Relaxed structures from a DFT study of the ligand transfer F* + AlCl(CH3)2 → CH3* + AlFCl(CH3), which hands CH3 to a top Ga atom (originally bonded to 3 F and 2 O) on fluorinated β-Ga2O3(010), with 11.6 F per nm²

They can include metastable forms and reference structures, such as a clean host or a free molecule. Learned potentials proposed many of the starting structures, and made any amorphous part.

A slab (AlC2ClF32Ga48H6O56), relaxed in r2SCAN+rVV10 with the first 48 atoms held:
146
Lattice="11.595 0 0 -2.9132 11.8541 0 0 0 27.5" pbc="T T F"
F 0.421 1.846 6.002
F 6.207 1.847 6.006
F 2.45 10.017 6.001
F 8.243 10.016 6
F 1.438 5.93 6.186
F 7.235 5.929 6.186
F 4.337 5.929 6.371
F 10.134 5.93 6.371
Ga 0.072 5.023 7.224
Ga 5.868 5.022 7.224
Ga 2.802 6.839 7.224
Ga 8.6 6.838 7.224
F 1.545 0.019 7.572
F 7.342 0.02 7.572
Ga 1.18 1.976 7.566
Ga 6.975 1.976 7.567
O 1.456 3.825 7.609
F 4.438 3.794 7.647
O 7.253 3.825 7.608
F 10.237 3.793 7.646
O 1.418 8.035 7.608
O 7.216 8.034 7.609
F -1.565 8.067 7.646
F 4.232 8.066 7.645
Ga 1.692 9.885 7.566
Ga 7.489 9.884 7.566
F 1.327 11.842 7.574
F 7.126 11.844 7.573
O 0.003 5.939 8.832
O 2.871 5.923 8.832
O 5.801 5.938 8.832
O 8.669 5.922 8.832
O 2.711 2.022 8.922
O 8.508 2.022 8.923
Ga 2.882 4.02 8.894
Ga 8.68 4.019 8.893
Ga -0.009 7.841 8.893
Ga 5.79 7.84 8.894
O 0.161 9.838 8.921
O 5.959 9.839 8.92
Ga 4.268 1.071 9.055
Ga 10.066 1.071 9.054
O 0.104 1.823 9.086
O 5.9 1.823 9.087
O 2.77 10.037 9.085
O 8.567 10.038 9.085
Ga -1.396 10.79 9.053
Ga 4.402 10.79 9.053
Ga -0.033 4.846 10.319
Ga 5.761 4.852 10.329
Ga 2.907 7.013 10.319
Ga 8.708 7.009 10.321
O 4.156 3.972 10.382
O 9.954 3.969 10.376
O -1.286 7.894 10.372
O 4.516 7.887 10.374
O 1.54 3.848 10.472
O 7.334 3.848 10.472
O 1.334 8.015 10.468
O 7.134 8.009 10.469
O 4.268 0.066 10.596
O 10.061 0.063 10.589
Ga 1.342 1.862 10.563
Ga 7.134 1.858 10.564
Ga 1.531 10.007 10.56
Ga 7.33 10.005 10.559
O -1.387 11.804 10.584
O 4.405 11.8 10.587
Ga 2.991 4.079 11.908
Ga 8.776 4.076 11.89
O 0.055 5.873 11.858
O 5.854 5.856 11.882
O 2.801 5.994 11.859
O 8.601 5.986 11.861
Ga -0.113 7.787 11.888
Ga 5.695 7.775 11.887
O 2.793 2.084 11.993
O 8.587 2.085 11.984
O 0.084 9.781 11.981
O 5.885 9.776 11.977
Ga 4.363 1.078 12.148
Ga 10.164 1.086 12.13
O 0.175 1.96 12.084
O 5.966 1.966 12.088
O 2.702 9.898 12.077
O 8.507 9.904 12.073
Ga -1.486 10.785 12.124
Ga 4.31 10.772 12.124
O 4.167 4.145 13.423
O 10.005 4.112 13.375
Ga 5.819 4.84 13.424
Ga 0.04 4.861 13.388
Ga 2.822 7.019 13.379
Ga 8.61 6.997 13.393
O -1.352 7.748 13.362
O 4.455 7.763 13.356
O 1.593 3.91 13.517
O 7.395 3.907 13.549
O 1.257 7.95 13.521
O 7.064 7.964 13.513
Ga 7.227 9.948 13.548
O 1.468 0.014 13.621
O 7.269 0.001 13.616
Ga 1.466 1.914 13.566
Ga 7.254 1.904 13.56
Ga 1.427 9.948 13.56
O 1.423 11.848 13.646
O 7.217 11.846 13.618
F -0.096 2.133 14.81
O 2.927 2.125 14.848
F 5.733 2.103 14.83
O 8.685 2.101 14.837
O -0.001 9.743 14.838
F 2.995 9.697 14.793
F 8.781 9.711 14.805
Ga 3.013 3.999 14.949
Ga 8.92 3.957 14.888
F 0.094 5.946 14.866
F 8.609 5.929 14.879
F 2.838 5.978 14.889
F 5.962 5.99 14.854
Ga -0.272 7.897 14.878
Ga 5.532 7.907 14.871
O 5.811 9.749 14.853
Ga 10.064 0.906 15.226
Ga -1.391 10.934 15.216
Ga 4.421 10.939 15.222
Ga 4.28 0.91 15.265
F 2.902 11.806 16.09
F 8.669 11.847 16.081
F 4.509 4.232 16.158
F 8.695 0.003 16.266
F -0.052 11.837 16.251
F 4.78 7.737 16.444
F 9.57 4.093 16.502
F -1.001 7.761 16.458
Cl 1.789 4.123 16.944
H 5.337 1.896 17.602
H 3.609 1.441 17.747
Al 3.935 3.995 17.848
C 4.391 2.115 18.115
H 4.068 6.439 18.499
C 4.271 5.495 19.009
H 4.555 1.815 19.153
H 5.314 5.519 19.337
H 3.652 5.46 19.91

A slab (AlC2ClF32Ga48H6O56), relaxed in r2SCAN+rVV10 with the first 48 atoms held:
146
Lattice="11.595 0 0 -2.9132 11.8541 0 0 0 27.5" pbc="T T F"
F 0.421 1.846 6.002
F 6.207 1.847 6.006
F 2.45 10.017 6.001
F 8.243 10.016 6
F 1.438 5.93 6.186
F 7.235 5.929 6.186
F 4.337 5.929 6.371
F 10.134 5.93 6.371
Ga 0.072 5.023 7.224
Ga 5.868 5.022 7.224
Ga 2.802 6.839 7.224
Ga 8.6 6.838 7.224
F 1.545 0.019 7.572
F 7.342 0.02 7.572
Ga 1.18 1.976 7.566
Ga 6.975 1.976 7.567
O 1.456 3.825 7.609
F 4.438 3.794 7.647
O 7.253 3.825 7.608
F 10.237 3.793 7.646
O 1.418 8.035 7.608
O 7.216 8.034 7.609
F -1.565 8.067 7.646
F 4.232 8.066 7.645
Ga 1.692 9.885 7.566
Ga 7.489 9.884 7.566
F 1.327 11.842 7.574
F 7.126 11.844 7.573
O 0.003 5.939 8.832
O 2.871 5.923 8.832
O 5.801 5.938 8.832
O 8.669 5.922 8.832
O 2.711 2.022 8.922
O 8.508 2.022 8.923
Ga 2.882 4.02 8.894
Ga 8.68 4.019 8.893
Ga -0.009 7.841 8.893
Ga 5.79 7.84 8.894
O 0.161 9.838 8.921
O 5.959 9.839 8.92
Ga 4.268 1.071 9.055
Ga 10.066 1.071 9.054
O 0.104 1.823 9.086
O 5.9 1.823 9.087
O 2.77 10.037 9.085
O 8.567 10.038 9.085
Ga -1.396 10.79 9.053
Ga 4.402 10.79 9.053
Ga -0.039 4.848 10.319
Ga 5.761 4.846 10.321
Ga 2.911 7.02 10.315
Ga 8.713 7.009 10.324
O 4.156 3.966 10.376
O 9.953 3.962 10.37
O -1.283 7.9 10.372
O 4.519 7.895 10.376
Ga 1.349 1.865 10.547
O 7.324 3.83 10.479
O 1.54 3.855 10.461
O 1.346 8.03 10.473
O 7.134 8.004 10.465
O 10.063 0.05 10.576
O 4.26 0.078 10.609
Ga 7.13 1.839 10.576
Ga 1.536 10.02 10.572
Ga 7.328 9.995 10.554
O -1.393 11.81 10.575
O 4.411 11.782 10.607
O 0.06 5.896 11.839
O 8.597 5.966 11.85
Ga 2.977 4.09 11.889
Ga 8.775 4.053 11.887
O 5.852 5.853 11.872
O 2.827 6.006 11.86
Ga -0.106 7.809 11.891
Ga 5.7 7.771 11.89
O 0.153 1.984 12.047
O 2.786 2.088 11.992
O 8.584 2.066 11.987
O 0.087 9.795 11.985
O 5.893 9.77 11.993
Ga 10.159 1.073 12.109
O 5.983 1.901 12.122
O 8.52 9.877 12.055
O 2.687 9.965 12.107
Ga -1.486 10.787 12.11
Ga 4.352 1.068 12.182
Ga 4.325 10.781 12.176
O 4.217 4.077 13.378
O 10.004 4.132 13.355
Ga 5.851 4.827 13.397
Ga 0.03 4.903 13.379
Ga 2.816 7.046 13.374
Ga 8.624 6.951 13.396
O -1.349 7.721 13.366
O 4.459 7.77 13.366
Ga 1.41 1.944 13.513
O 1.599 3.976 13.466
O 7.071 7.905 13.497
O 1.257 7.975 13.517
Ga 7.263 9.923 13.532
O 1.456 0.028 13.588
Ga 7.259 1.86 13.6
O 7.396 3.87 13.558
Ga 1.439 9.994 13.607
O 7.253 11.835 13.59
O 4.284 0.06 13.748
O 4.408 11.808 13.722
O 8.707 2.09 14.838
F -0.102 2.196 14.767
O -0.007 9.744 14.835
F 8.789 9.687 14.787
F 2.991 9.783 14.783
F 5.738 1.938 14.885
O 2.698 2.22 14.875
Ga 8.953 3.935 14.896
Ga 3.073 4.045 14.862
F 5.885 5.917 14.88
F 8.565 5.888 14.896
F 0.108 5.958 14.877
F 2.772 5.974 14.868
Ga -0.269 7.903 14.88
Ga 5.563 7.852 14.872
O 5.926 9.681 14.874
Ga 10.146 0.933 15.182
Ga -1.409 10.928 15.181
Ga 4.033 1.074 15.311
Ga 4.612 10.861 15.324
F 0.066 0.025 16.037
F 9.918 4.091 16.348
F -0.161 11.832 16.254
F 6.094 11.835 16.28
F 3.927 4.175 16.385
F -1.031 7.765 16.445
F 4.761 7.769 16.423
H 6.765 3.428 16.626
F 4.489 1.542 17.068
Cl 3.469 11.208 17.202
H 8.163 2.655 17.422
C 7.133 2.984 17.558
Al 5.923 1.577 18.114
H 7.151 3.781 18.307
H 4.716 0.211 19.904
C 5.419 1.047 19.902
H 4.937 1.88 20.421
H 6.283 0.753 20.503

A slab (CF31Ga48H3O56), relaxed in r2SCAN+rVV10 with the first 48 atoms held:
139
Lattice="11.595 0 0 -2.9132 11.8541 0 0 0 27.5" pbc="T T F"
F 0.421 1.846 6.002
F 6.207 1.847 6.006
F 2.45 10.017 6.001
F 8.243 10.016 6
F 1.438 5.93 6.186
F 7.235 5.929 6.186
F 4.337 5.929 6.371
F 10.134 5.93 6.371
Ga 0.072 5.023 7.224
Ga 5.868 5.022 7.224
Ga 2.802 6.839 7.224
Ga 8.6 6.838 7.224
F 1.545 0.019 7.572
F 7.342 0.02 7.572
Ga 1.18 1.976 7.566
Ga 6.975 1.976 7.567
O 1.456 3.825 7.609
F 4.438 3.794 7.647
O 7.253 3.825 7.608
F 10.237 3.793 7.646
O 1.418 8.035 7.608
O 7.216 8.034 7.609
F -1.565 8.067 7.646
F 4.232 8.066 7.645
Ga 1.692 9.885 7.566
Ga 7.489 9.884 7.566
F 1.327 11.842 7.574
F 7.126 11.844 7.573
O 0.003 5.939 8.832
O 2.871 5.923 8.832
O 5.801 5.938 8.832
O 8.669 5.922 8.832
O 2.711 2.022 8.922
O 8.508 2.022 8.923
Ga 2.882 4.02 8.894
Ga 8.68 4.019 8.893
Ga -0.009 7.841 8.893
Ga 5.79 7.84 8.894
O 0.161 9.838 8.921
O 5.959 9.839 8.92
Ga 4.268 1.071 9.055
Ga 10.066 1.071 9.054
O 0.104 1.823 9.086
O 5.9 1.823 9.087
O 2.77 10.037 9.085
O 8.567 10.038 9.085
Ga -1.396 10.79 9.053
Ga 4.402 10.79 9.053
Ga -0.042 4.856 10.328
Ga 5.755 4.853 10.326
Ga 2.912 7.008 10.327
Ga 8.713 7.006 10.326
O 4.15 3.973 10.378
O 9.95 3.969 10.379
O -1.28 7.896 10.38
O 4.517 7.894 10.378
O 1.531 3.854 10.47
O 7.33 3.852 10.473
O 1.34 8.014 10.473
O 7.137 8.007 10.469
O 4.266 0.065 10.597
O 10.063 0.055 10.581
Ga 1.344 1.862 10.561
Ga 7.133 1.861 10.565
Ga 1.534 10.009 10.563
Ga 7.328 9.998 10.556
O -1.391 11.802 10.578
O 4.411 11.803 10.578
Ga 2.971 4.072 11.897
Ga 8.771 4.069 11.898
O 0.051 5.874 11.876
O 5.855 5.87 11.873
O 2.817 5.994 11.874
O 8.627 5.992 11.875
Ga -0.097 7.79 11.898
Ga 5.696 7.784 11.896
O 2.781 2.075 11.977
O 8.575 2.078 11.988
O 0.095 9.782 11.993
O 5.891 9.778 11.985
Ga 10.152 1.085 12.114
O 0.172 1.947 12.084
O 5.966 1.942 12.083
O 2.704 9.914 12.089
O 8.5 9.897 12.076
Ga -1.486 10.771 12.103
Ga 4.316 10.779 12.109
Ga 4.352 1.075 12.162
O 4.213 4.084 13.37
O 10.014 4.064 13.377
Ga 0.041 4.842 13.4
Ga 5.839 4.844 13.4
Ga 2.838 7.003 13.41
Ga 8.643 7.015 13.401
O -1.332 7.801 13.386
O 4.459 7.789 13.38
O 1.6 3.905 13.511
O 7.404 3.912 13.518
O 7.075 7.947 13.517
O 1.285 7.963 13.535
O 10.119 0.042 13.627
Ga 1.443 1.861 13.557
Ga 7.206 1.868 13.573
Ga 1.444 10.008 13.566
Ga 7.241 9.989 13.55
O -1.465 11.801 13.618
O 4.362 11.809 13.626
O 4.317 0.048 13.684
O 2.791 2.092 14.85
F 5.734 2.09 14.816
F -0.042 2.064 14.871
O 8.564 2.11 14.894
Ga 3.101 3.934 14.875
Ga 8.886 3.967 14.876
F 0.095 5.94 14.871
F 2.782 5.903 14.875
F 5.899 5.935 14.88
F 8.586 5.924 14.876
Ga -0.197 7.891 14.883
Ga 5.591 7.879 14.877
O 5.915 9.735 14.888
O 0.114 9.758 14.917
F 2.917 9.802 14.897
F 8.713 9.76 14.86
Ga 10.012 1.059 15.198
Ga -1.359 10.789 15.177
Ga 4.481 10.793 15.185
Ga 4.214 1.003 15.354
F 3.952 4.054 16.393
F 9.771 4.07 16.374
F -1.048 7.801 16.402
F 4.697 7.801 16.373
F 10.156 0.021 16.563
F -1.53 11.774 16.581
F 4.286 11.79 16.577
C 4.369 0.304 17.135
H 1.663 11.09 17.131
H 3.428 0.499 17.643
H 5.19 0.825 17.622
